Relaxed surfaces of Hf2CSe (P63/mmc)

Miller indices refer to the conventional cell with roughly a = 3.5 Å, c = 12.4 Å. A slab's termination, or an adsorbate's site, needn't be the most stable one. Unless it was free, the lattice is the bulk crystal's, which may come from another functional.

A (0001) slab (4 C, 8 Hf and 4 Se atoms), relaxed in RPBE:
16
Lattice="3.462 0 0 0 5.9963 0 0 0 27.5771" pbc="T T F"
Se 1.731 5.084 7.546
Hf 0 4.042 9.39
Hf 1.731 0.926 9.465
C 1.731 3.004 10.622
C 0 5.968 10.638
Hf 0 2.007 11.816
Hf 1.731 4.967 11.854
Se 1.731 0.986 13.785
Se 0 3.984 13.792
Hf 0 1.968 15.723
Hf 1.731 5.005 15.761
C 1.731 2.97 16.939
C 0 0.005 16.955
Hf 0 3.924 18.112
Hf 1.731 1.044 18.187
Se 0 2.085 20.031

A (0001) slab with H added as an adsorbate (8 C, 1 H, 16 Hf and 8 Se atoms), relaxed in RPBE with the first 18 atoms held:
33
Lattice="3.462 5.9963 0 -3.462 5.9963 0 0 0 27.5771" pbc="T T F"
Se -1.731 5.084 6.296
Se 1.731 5.084 6.296
Hf 0 4.042 8.14
Hf 0 10.039 8.14
Hf -1.731 6.922 8.215
Hf 1.731 6.922 8.215
C -1.731 3.004 9.372
C 1.731 3.004 9.372
C 0 5.968 9.388
C 0 11.965 9.388
Hf 0 2.007 10.566
Hf -1.731 4.967 10.604
Hf 1.731 4.967 10.604
Hf 0 8.003 10.566
Se 0 3.984 12.542
Se -1.731 6.982 12.535
Se 1.731 6.982 12.535
Se 0 9.98 12.542
Hf 0.015 1.975 14.486
Hf -1.731 5.006 14.471
Hf 1.731 4.983 14.536
Hf -0.016 7.972 14.486
C -3.448 5.994 15.7
C -0.014 5.995 15.7
C -1.731 8.963 15.702
C 1.731 8.976 15.681
Hf -0.053 3.944 16.886
Hf 1.731 7.054 16.94
Hf 0.053 9.94 16.886
Hf -1.73 6.987 16.951
H -1.731 4.97 17.813
Se -0.006 2.048 18.776
Se 0.007 8.045 18.777
